Relaxed surfaces of SbBiSO2 (Cmc21)

Miller indices refer to the conventional cell with roughly a = 5.5 Å, b = 12.2 Å, c = 5.5 Å. A slab's termination, or an adsorbate's site, needn't be the most stable one. Unless it was free, the lattice is the bulk crystal's, which may come from another functional.

A (130) slab (8 Bi, 16 O, 8 S and 8 Sb atoms), relaxed in r2SCAN with the first 20 atoms held:
40
Lattice="5.4019 0 0 0 10.069 0 0 0 25.7136" pbc="T T F"
O 0.095 6.691 10.434
S 4.191 1.8 10.497
Sb 4.073 5.129 10.459
O 2.796 6.788 10.566
Bi 3.862 8.839 10.94
Bi 1.161 2.59 11.569
O 0.095 4.64 11.943
Sb 1.372 6.299 12.05
S 1.49 9.628 12.012
O 2.796 4.737 12.075
O 0.095 2.336 13.639
Sb 4.073 0.774 13.664
S 4.191 7.515 13.701
O 2.796 2.433 13.77
Bi 3.862 4.484 14.144
Bi 1.161 8.304 14.774
O 0.095 0.286 15.148
S 1.49 5.273 15.217
O 2.796 0.382 15.279
Sb 1.372 1.945 15.254
Sb 4.218 9.497 7.075
O 2.801 1.04 7.252
S 4.313 6.04 7.278
O 5.377 1.093 7.39
Bi 4.193 2.862 8.019
O 0.557 8.838 8.088
Bi 1.101 6.592 8.295
Sb 1.529 0.468 8.668
O 3.222 9.123 8.811
S 1.351 3.76 8.902
S 4.052 3.314 16.812
O 0.521 8.02 16.902
Sb 4.23 6.606 17.045
Bi 3.802 0.481 17.418
O 3.258 8.304 17.626
Bi 1.492 4.211 17.694
O 2.676 5.98 18.323
S 1.612 1.033 18.436
O 0.1 6.033 18.461
Sb 1.517 7.646 18.638

A (110) slab (6 Bi, 12 O, 6 S and 6 Sb atoms), relaxed in r2SCAN with the first 10 atoms held:
30
Lattice="5.4019 0 0 0 6.5513 0 0 0 27.9158" pbc="T T F"
Bi 3.862 0.34 12.155
S 1.49 1.553 12.704
O 0.095 4.771 12.765
O 2.796 4.92 12.832
Sb 4.073 3.421 13.55
Sb 1.372 5.22 14.365
O 0.095 3.721 15.084
S 4.191 0.536 15.211
O 2.796 3.869 15.151
Bi 1.161 1.749 15.761
Bi 3.984 2.66 7.673
O 2.747 0.765 7.936
O 5.316 0.79 7.942
S 1.399 3.766 7.945
Sb 4.063 5.841 8.537
Sb 1.329 1.042 9.414
O 0.083 5.994 10.074
O 2.787 6.075 10.179
S 4.119 2.872 10.255
Bi 1.31 4.179 10.696
Bi 4.011 4.462 17.22
O 0.086 2.565 17.737
S 1.418 5.769 17.661
O 2.784 2.646 17.842
Sb 4.03 1.047 18.502
Sb 1.362 2.8 19.378
O 0.046 1.324 19.98
O 2.616 1.299 19.974
S 4.1 4.875 19.971
Bi 1.283 5.98 20.243

A (010) slab (12 Bi, 24 O, 12 S and 12 Sb atoms), relaxed in r2SCAN with the first 28 atoms held:
60
Lattice="7.6428 0 0 0.0068 7.6428 0 0 0 32.4707" pbc="T T F"
Bi 0.824 3 11.866
Bi 4.649 6.822 11.866
S 2.966 0.857 13.198
S 6.79 4.678 13.198
S 6.787 0.857 13.306
S 2.969 4.678 13.306
Bi 4.645 3 14.637
Bi 0.827 6.822 14.637
Sb 0.973 2.851 15.248
Sb 4.798 6.672 15.248
O 1.079 0.944 16.154
O 2.88 2.743 16.154
O 4.904 4.765 16.154
O 6.705 6.564 16.154
O 4.789 0.832 16.317
O 6.813 2.854 16.317
O 0.971 4.654 16.317
O 2.995 6.676 16.317
Sb 2.882 0.94 17.223
Sb 6.707 4.762 17.223
Bi 6.554 1.089 17.834
Bi 2.736 4.911 17.834
S 4.878 2.767 19.165
S 1.06 6.589 19.165
S 1.057 2.767 19.273
S 4.881 6.589 19.273
Bi 2.733 1.089 20.605
Bi 6.558 4.911 20.605
S 4.82 2.878 7.41
S 4.892 6.71 7.441
Bi 3.473 1.049 8.561
Bi 6.287 4.921 8.62
Sb 6.912 1.001 9.223
Sb 2.836 4.76 9.258
O 6.939 6.711 10.044
O 4.951 0.957 10.217
O 3.07 2.901 10.181
O 4.781 4.759 10.195
O 6.687 2.813 10.325
O 2.874 6.597 10.323
O 0.937 0.944 10.369
O 1.122 4.739 10.403
Sb 4.821 2.903 11.251
Sb 0.992 6.72 11.259
Sb 6.73 0.993 21.219
Sb 2.901 4.81 21.212
O 0.953 0.902 22.146
O 3.031 2.828 22.067
O 4.783 4.687 22.148
O 2.853 6.677 22.101
O 4.98 0.99 22.29
O 6.69 2.849 22.275
O 6.867 6.689 22.254
O 1.206 4.8 22.428
Sb 4.745 2.849 23.213
Sb 1.185 6.734 23.247
Bi 0.553 3.01 23.851
Bi 5.388 6.781 23.909
S 6.8 4.799 25.03
S 6.729 0.967 25.061
